Relaxed structures from a DFT study of the L12 Al3Sc(111) / 11.5 C atoms per nm² / L12 Al3Sc(111) junction

They can include metastable forms and reference structures, such as a clean host or a free molecule. Learned potentials proposed many of the starting structures, and made any amorphous part.

One of the parted halves (63 Al, 10 C and 21 Sc atoms), relaxed in r2SCAN with the first 24 atoms held:
94
Lattice="10.0101 0 0 -5.005 8.669 0 0 0 35" pbc="T T F"
Al 2.605 1.249 25.973
Al 7.611 1.249 25.973
Al 0.103 2.693 25.973
Sc 5.108 2.693 25.973
Al 2.605 4.138 25.973
Al 7.611 4.138 25.973
Sc 0.103 5.583 25.973
Al 5.108 5.583 25.973
Al -2.4 7.028 25.973
Al 2.605 7.028 25.973
Al 0.103 8.473 25.973
Sc 5.108 8.473 25.973
Al 4.274 1.249 28.332
Al 9.279 1.249 28.332
Sc 1.771 2.693 28.332
Al 6.776 2.693 28.332
Al -0.731 4.138 28.332
Al 4.274 4.138 28.332
Al 1.771 5.583 28.332
Sc 6.776 5.583 28.332
Al -0.731 7.028 28.332
Al 4.274 7.028 28.332
Al -3.234 8.473 28.332
Sc 1.771 8.473 28.332
Al 4.143 7.408 13.241
Al 1.742 0.003 13.311
Al 4.142 1.475 13.26
Al 3.996 4.536 13.28
Al -0.824 7.295 13.535
Al -0.916 1.609 13.611
Al 1.587 5.876 13.604
Al -0.877 4.4 13.678
Sc 6.632 0.086 13.842
Sc 6.557 5.825 13.783
Al 6.499 2.989 13.851
Sc 1.698 2.778 14.089
C 0.589 0.882 14.789
C 5.336 4.365 14.831
C 7.527 1.72 15.006
Al -4.028 7.75 15.821
Al 8.717 0.367 15.927
Al -1.483 6.064 15.902
Al 4.207 3.174 15.963
Al 0.89 4.642 15.993
Sc 3.61 0.328 16.109
Sc 3.532 6.072 16.074
C 2.211 3.108 16.187
Al 0.884 7.318 16.228
Al 6.099 1.359 16.4
Sc -1.707 3.268 16.5
Al 1.004 1.626 16.582
Al 6.045 5.126 16.589
C 1.881 0 17.434
C 1.744 5.867 17.361
C -0.76 1.593 17.509
C 4.452 4.488 17.576
C -2.291 5.357 17.618
Al 2.511 4.03 18.016
Sc -0.09 5.658 18.605
Al -2.58 7.098 18.58
Al 7.599 1.388 18.732
Al 2.469 7.099 18.737
Sc 4.991 8.542 18.687
Al 2.69 1.246 18.824
Sc 5.105 2.765 18.813
Al 0.047 8.536 18.794
Al 0.006 2.809 18.929
Al 7.611 4.093 19.146
Al 4.776 5.62 19.131
C 5.941 7.017 19.97
Sc 1.8 2.7 21.11
Al 1.836 5.595 21.095
Al -3.209 8.458 21.15
Sc 1.794 8.507 21.149
Al 4.295 1.228 21.195
Al -0.745 1.311 21.225
Al -0.686 4.21 21.238
Al -0.709 7.06 21.164
Al 6.762 2.674 21.293
Al 4.257 4.101 21.301
Al 4.295 7.109 21.266
Sc 6.762 5.553 21.388
Al 0.917 1.234 23.552
Al 5.939 1.234 23.603
Sc -1.562 2.716 23.588
Al 3.416 2.668 23.596
Al 0.951 4.142 23.585
Al 5.916 4.093 23.648
Al -1.521 5.587 23.639
Sc 3.447 5.591 23.575
Al 0.947 7.016 23.551
Al 5.93 7.049 23.649
Sc -1.572 8.454 23.556
Al 3.44 8.499 23.604

One of the parted halves (54 Al, 10 C and 18 Sc atoms), relaxed in r2SCAN with the first 24 atoms held:
82
Lattice="10.0101 0 0 -5.005 8.669 0 0 0 35" pbc="T T F"
Al 1.668 0 6.5
Sc 6.673 0 6.5
Al -0.834 1.445 6.5
Al 4.171 1.445 6.5
Sc 1.668 2.89 6.5
Al 6.673 2.89 6.5
Al -0.834 4.335 6.5
Al 4.171 4.335 6.5
Sc -3.337 5.779 6.5
Al 1.668 5.779 6.5
Al -0.834 7.224 6.5
Al 4.171 7.224 6.5
Sc 3.337 0 8.859
Al 8.342 0 8.859
Al 0.834 1.445 8.859
Al 5.839 1.445 8.859
Sc -1.668 2.89 8.859
Al 3.337 2.89 8.859
Al 0.834 4.335 8.859
Al 5.839 4.335 8.859
Al -1.668 5.779 8.859
Sc 3.337 5.779 8.859
Al -4.171 7.224 8.859
Al 0.834 7.224 8.859
Al 2.505 1.417 11.217
Al 7.511 1.46 11.208
Sc 5.003 2.83 11.245
Al 0.004 2.924 11.181
Al 2.513 4.333 11.186
Al 2.513 7.233 11.186
Al -0.002 8.634 11.183
Sc 0.011 0.035 11.258
Al 7.518 4.309 11.329
Sc 0.041 5.784 11.261
Al 5.067 5.772 11.271
Al -2.493 7.229 11.317
Al 4.135 1.323 13.546
Al -0.848 1.574 13.501
Al 4.159 4.369 13.456
Al 4.141 7.18 13.476
Sc 6.663 0.001 13.605
Sc 1.693 2.882 13.574
Al -0.812 4.35 13.588
Al 1.772 5.797 13.622
Al -0.84 7.234 13.578
Al 6.622 2.853 13.846
Sc 6.601 5.78 13.85
Al 1.538 0.058 13.981
C 7.772 1.447 14.931
C 2.714 1.475 14.998
C 5.444 4.088 14.976
C 5.314 7.496 15.103
Al -1.156 5.814 15.814
Al 1.223 4.433 15.913
Al 8.965 0.089 16.011
Al 3.987 2.886 15.965
Sc 3.872 5.769 16.025
Sc 3.852 0.025 16.224
Al 1.222 7.183 16.181
Al 6.316 1.247 16.325
Sc -1.221 2.94 16.279
Al 1.552 1.593 16.688
Al -3.539 7.027 16.657
Al 6.236 4.193 16.775
C 1.997 5.714 17.301
C -0.287 1.352 17.406
C -2.323 5.439 17.395
C 7.01 2.571 17.66
C 4.448 4.199 17.654
C -2.82 8.529 17.67
Al 2.558 3.932 18.188
Sc 0.113 5.5 18.376
Al 7.972 1.14 18.593
Al 2.701 7.052 18.654
Sc 5.176 2.553 18.814
Al 5.183 5.623 18.947
Al -2.231 6.967 18.896
Al 0.208 8.266 18.908
Sc -4.722 8.437 18.888
Al 0.248 2.621 19.014
Al -2.294 4.028 18.984
Al 2.77 1.131 19.153

One of the parted halves (36 Al and 12 Sc atoms), relaxed in r2SCAN with the first 24 atoms held:
48
Lattice="10.0101 0 0 -5.005 8.669 0 0 0 35" pbc="T T F"
Al 2.605 1.249 25.973
Al 7.611 1.249 25.973
Al 0.103 2.693 25.973
Sc 5.108 2.693 25.973
Al 2.605 4.138 25.973
Al 7.611 4.138 25.973
Sc 0.103 5.583 25.973
Al 5.108 5.583 25.973
Al -2.4 7.028 25.973
Al 2.605 7.028 25.973
Al 0.103 8.473 25.973
Sc 5.108 8.473 25.973
Al 4.274 1.249 28.332
Al 9.279 1.249 28.332
Sc 1.771 2.693 28.332
Al 6.776 2.693 28.332
Al -0.731 4.138 28.332
Al 4.274 4.138 28.332
Al 1.771 5.583 28.332
Sc 6.776 5.583 28.332
Al -0.731 7.028 28.332
Al 4.274 7.028 28.332
Al -3.234 8.473 28.332
Sc 1.771 8.473 28.332
Al 9.293 1.222 21.132
Al 4.288 1.276 21.133
Al 6.745 2.693 21.131
Al 4.287 4.113 21.131
Al -0.717 4.166 21.134
Al 1.739 5.583 21.13
Al -0.719 7.002 21.134
Al 4.288 7.055 21.132
Al -3.266 8.473 21.135
Sc 1.77 2.694 21.276
Sc 6.775 5.584 21.275
Sc 1.769 8.473 21.277
Al 0.92 1.22 23.571
Al 5.924 1.277 23.572
Al 3.468 2.693 23.576
Sc 8.443 2.693 23.62
Al 5.923 4.109 23.57
Al 0.919 4.167 23.571
Al -1.538 5.583 23.576
Sc 3.437 5.583 23.62
Al 0.919 6.998 23.571
Al 5.924 7.056 23.571
Sc -1.567 8.473 23.62
Al 3.468 8.472 23.576

One of the parted halves (54 Al, 9 C and 18 Sc atoms), relaxed in r2SCAN with the first 24 atoms held:
81
Lattice="10.0101 0 0 -5.005 8.669 0 0 0 35" pbc="T T F"
Al 1.668 0 6.5
Sc 6.673 0 6.5
Al -0.834 1.445 6.5
Al 4.171 1.445 6.5
Sc 1.668 2.89 6.5
Al 6.673 2.89 6.5
Al -0.834 4.335 6.5
Al 4.171 4.335 6.5
Sc -3.337 5.779 6.5
Al 1.668 5.779 6.5
Al -0.834 7.224 6.5
Al 4.171 7.224 6.5
Sc 3.337 0 8.859
Al 8.342 0 8.859
Al 0.834 1.445 8.859
Al 5.839 1.445 8.859
Sc -1.668 2.89 8.859
Al 3.337 2.89 8.859
Al 0.834 4.335 8.859
Al 5.839 4.335 8.859
Al -1.668 5.779 8.859
Sc 3.337 5.779 8.859
Al -4.171 7.224 8.859
Al 0.834 7.224 8.859
Sc 0.008 0.047 11.224
Al 2.502 1.42 11.218
Al 7.496 1.45 11.197
Al -0.001 2.932 11.18
Al 2.518 4.336 11.182
Al 2.501 7.239 11.173
Al -0.006 8.626 11.197
Sc 5 2.828 11.263
Al 7.525 4.301 11.348
Sc 0.042 5.78 11.269
Al 5.073 5.77 11.252
Al -2.486 7.23 11.338
Al 4.12 7.161 13.395
Al -0.875 1.579 13.463
Sc 1.68 2.873 13.54
Al 4.157 4.361 13.47
Sc 6.632 0 13.624
Al 4.093 1.299 13.579
Al 1.794 5.787 13.641
Al -0.818 7.19 13.644
Al -0.77 4.354 13.66
Sc 6.636 5.773 13.844
Al 1.513 0.077 13.903
Al 6.583 2.89 13.853
C 7.752 1.486 14.896
C 5.251 7.52 14.974
C 2.617 1.467 15.058
C 5.394 4.11 15.066
Al 3.942 2.861 15.897
Al 1.363 4.434 15.945
Al -1.168 5.755 15.946
Al 3.776 8.637 15.873
Sc 4.063 5.767 16.047
Al 6.278 1.417 16.244
Sc 3.906 0.002 16.254
Al 1.425 7.123 16.344
Al -3.467 7.155 16.349
Sc -1.126 2.829 16.359
Al 6.505 4.45 16.706
Al 1.401 1.433 16.757
C -0.545 0.952 17.456
C 7.001 2.76 17.609
C 1.05 3.279 17.557
C -2.803 8.477 17.646
C 5.834 5.997 17.76
Al 2.868 3.745 18.272
Sc 0.228 5.159 18.428
Al -2.18 6.644 18.512
Al 7.756 0.98 18.561
Sc 5.257 8.007 18.703
Sc 5.258 2.295 18.808
Al 0.427 8.072 18.849
Al 2.67 6.541 18.926
Al 0.119 2.225 19.028
Al 2.829 0.881 19.201
Al 7.76 3.753 19.271
Al 4.968 5.13 19.303

One of the parted halves (36 Al, 1 C and 12 Sc atoms), relaxed in r2SCAN with the first 24 atoms held:
49
Lattice="10.0101 0 0 -5.005 8.669 0 0 0 35" pbc="T T F"
Al 2.605 1.249 25.973
Al 7.611 1.249 25.973
Al 0.103 2.693 25.973
Sc 5.108 2.693 25.973
Al 2.605 4.138 25.973
Al 7.611 4.138 25.973
Sc 0.103 5.583 25.973
Al 5.108 5.583 25.973
Al -2.4 7.028 25.973
Al 2.605 7.028 25.973
Al 0.103 8.473 25.973
Sc 5.108 8.473 25.973
Al 4.274 1.249 28.332
Al 9.279 1.249 28.332
Sc 1.771 2.693 28.332
Al 6.776 2.693 28.332
Al -0.731 4.138 28.332
Al 4.274 4.138 28.332
Al 1.771 5.583 28.332
Sc 6.776 5.583 28.332
Al -0.731 7.028 28.332
Al 4.274 7.028 28.332
Al -3.234 8.473 28.332
Sc 1.771 8.473 28.332
C 8.45 2.691 20.992
Al 4.232 1.244 21.094
Al 4.232 4.142 21.094
Al 1.796 5.615 21.1
Al 4.289 6.987 21.097
Al -0.716 7.066 21.098
Al -3.208 8.438 21.099
Al 9.42 1 21.207
Al 6.5 2.693 21.212
Al -0.592 4.382 21.208
Sc 1.746 2.693 21.268
Sc 6.788 5.562 21.268
Sc 1.783 8.494 21.269
Sc 8.446 2.692 23.467
Al 0.944 1.228 23.587
Al 5.923 1.254 23.588
Al 3.478 2.693 23.562
Al 5.923 4.132 23.588
Al 0.944 4.158 23.587
Al -1.553 5.599 23.588
Sc 3.44 5.581 23.636
Al 0.916 6.994 23.559
Al 5.921 7.061 23.559
Sc -1.565 8.473 23.636
Al 3.452 8.455 23.589

One of the parted halves (54 Al, 8 C and 18 Sc atoms), relaxed in r2SCAN with the first 24 atoms held:
80
Lattice="10.0101 0 0 -5.005 8.669 0 0 0 35" pbc="T T F"
Al 1.668 0 6.5
Sc 6.673 0 6.5
Al -0.834 1.445 6.5
Al 4.171 1.445 6.5
Sc 1.668 2.89 6.5
Al 6.673 2.89 6.5
Al -0.834 4.335 6.5
Al 4.171 4.335 6.5
Sc -3.337 5.779 6.5
Al 1.668 5.779 6.5
Al -0.834 7.224 6.5
Al 4.171 7.224 6.5
Sc 3.337 0 8.859
Al 8.342 0 8.859
Al 0.834 1.445 8.859
Al 5.839 1.445 8.859
Sc -1.668 2.89 8.859
Al 3.337 2.89 8.859
Al 0.834 4.335 8.859
Al 5.839 4.335 8.859
Al -1.668 5.779 8.859
Sc 3.337 5.779 8.859
Al -4.171 7.224 8.859
Al 0.834 7.224 8.859
Al 2.495 1.442 11.224
Al 7.517 1.465 11.23
Sc 5.013 2.864 11.209
Al 2.49 4.323 11.208
Sc 0.017 5.778 11.241
Al 5.032 5.786 11.239
Al -2.496 7.22 11.248
Al 2.522 7.214 11.224
Al 0.005 8.646 11.194
Sc -0.009 0.037 11.262
Al -0.01 2.905 11.272
Al 7.523 4.305 11.31
Al 4.172 1.369 13.461
Al 4.159 4.441 13.453
Al -0.816 7.235 13.541
Al 1.691 0.012 13.589
Al 1.715 5.788 13.592
Al 4.193 7.286 13.553
Sc 1.673 8.652 13.637
Al -0.803 4.361 13.655
Al -0.824 1.495 13.752
Sc 1.753 2.853 13.776
Al 6.567 2.897 13.797
Sc 6.636 5.781 13.754
C 5.475 4.183 14.938
C 7.522 1.559 14.971
Al 0.922 4.503 15.845
Sc 3.465 0.171 15.943
Al 4.168 3.018 15.92
Al -1.471 5.919 15.879
Al -4.101 7.516 15.941
C 2.165 2.916 16.037
Sc 3.566 5.894 16.01
Al 0.894 7.197 16.135
Al 8.472 0.165 16.154
Al 6.007 1.196 16.316
Sc -1.678 3.112 16.339
Al 0.911 1.482 16.436
Al 6.043 4.906 16.691
C 1.745 5.715 17.282
C -3.186 8.58 17.398
C -0.744 1.551 17.549
C 4.376 4.285 17.633
C -2.209 5.07 17.57
Al 2.42 3.824 17.877
Sc -0.099 5.489 18.413
Al -2.619 6.909 18.446
Al 2.425 7.081 18.618
Sc 4.973 8.398 18.649
Al 7.525 1.224 18.651
Sc 5.035 2.609 18.748
Al -0.064 8.353 18.71
Al 2.531 1.07 18.949
Al 0.084 2.611 19.126
Al 4.92 5.593 19.09
Al 7.518 3.951 19.272

One of the parted halves (36 Al, 2 C and 12 Sc atoms), relaxed in r2SCAN with the first 24 atoms held:
50
Lattice="10.0101 0 0 -5.005 8.669 0 0 0 35" pbc="T T F"
Al 2.605 1.249 25.973
Al 7.611 1.249 25.973
Al 0.103 2.693 25.973
Sc 5.108 2.693 25.973
Al 2.605 4.138 25.973
Al 7.611 4.138 25.973
Sc 0.103 5.583 25.973
Al 5.108 5.583 25.973
Al -2.4 7.028 25.973
Al 2.605 7.028 25.973
Al 0.103 8.473 25.973
Sc 5.108 8.473 25.973
Al 4.274 1.249 28.332
Al 9.279 1.249 28.332
Sc 1.771 2.693 28.332
Al 6.776 2.693 28.332
Al -0.731 4.138 28.332
Al 4.274 4.138 28.332
Al 1.771 5.583 28.332
Sc 6.776 5.583 28.332
Al -0.731 7.028 28.332
Al 4.274 7.028 28.332
Al -3.234 8.473 28.332
Sc 1.771 8.473 28.332
Al 4.213 1.147 21.002
Al 6.806 2.646 21.041
Al -0.791 4.107 21.049
C 3.465 5.534 20.968
Al 9.245 1.247 21.124
Al -0.802 6.935 21.093
Al 4.424 7.237 21.095
Sc 1.746 8.35 21.147
Al -3.207 8.442 21.118
Al 1.504 5.496 21.187
Sc 1.734 2.651 21.271
Al 4.367 3.817 21.271
Sc 6.719 5.529 21.273
C 7.55 1.258 22.351
Sc 3.43 5.598 23.44
Al 5.909 1.254 23.534
Al 3.434 8.49 23.542
Al 0.954 1.208 23.592
Sc -1.544 2.734 23.646
Al 3.446 2.67 23.582
Al 0.934 4.149 23.59
Al 5.918 4.162 23.625
Al -1.535 5.589 23.561
Al 0.902 6.987 23.573
Al -4.073 7.064 23.556
Sc -1.557 8.456 23.624
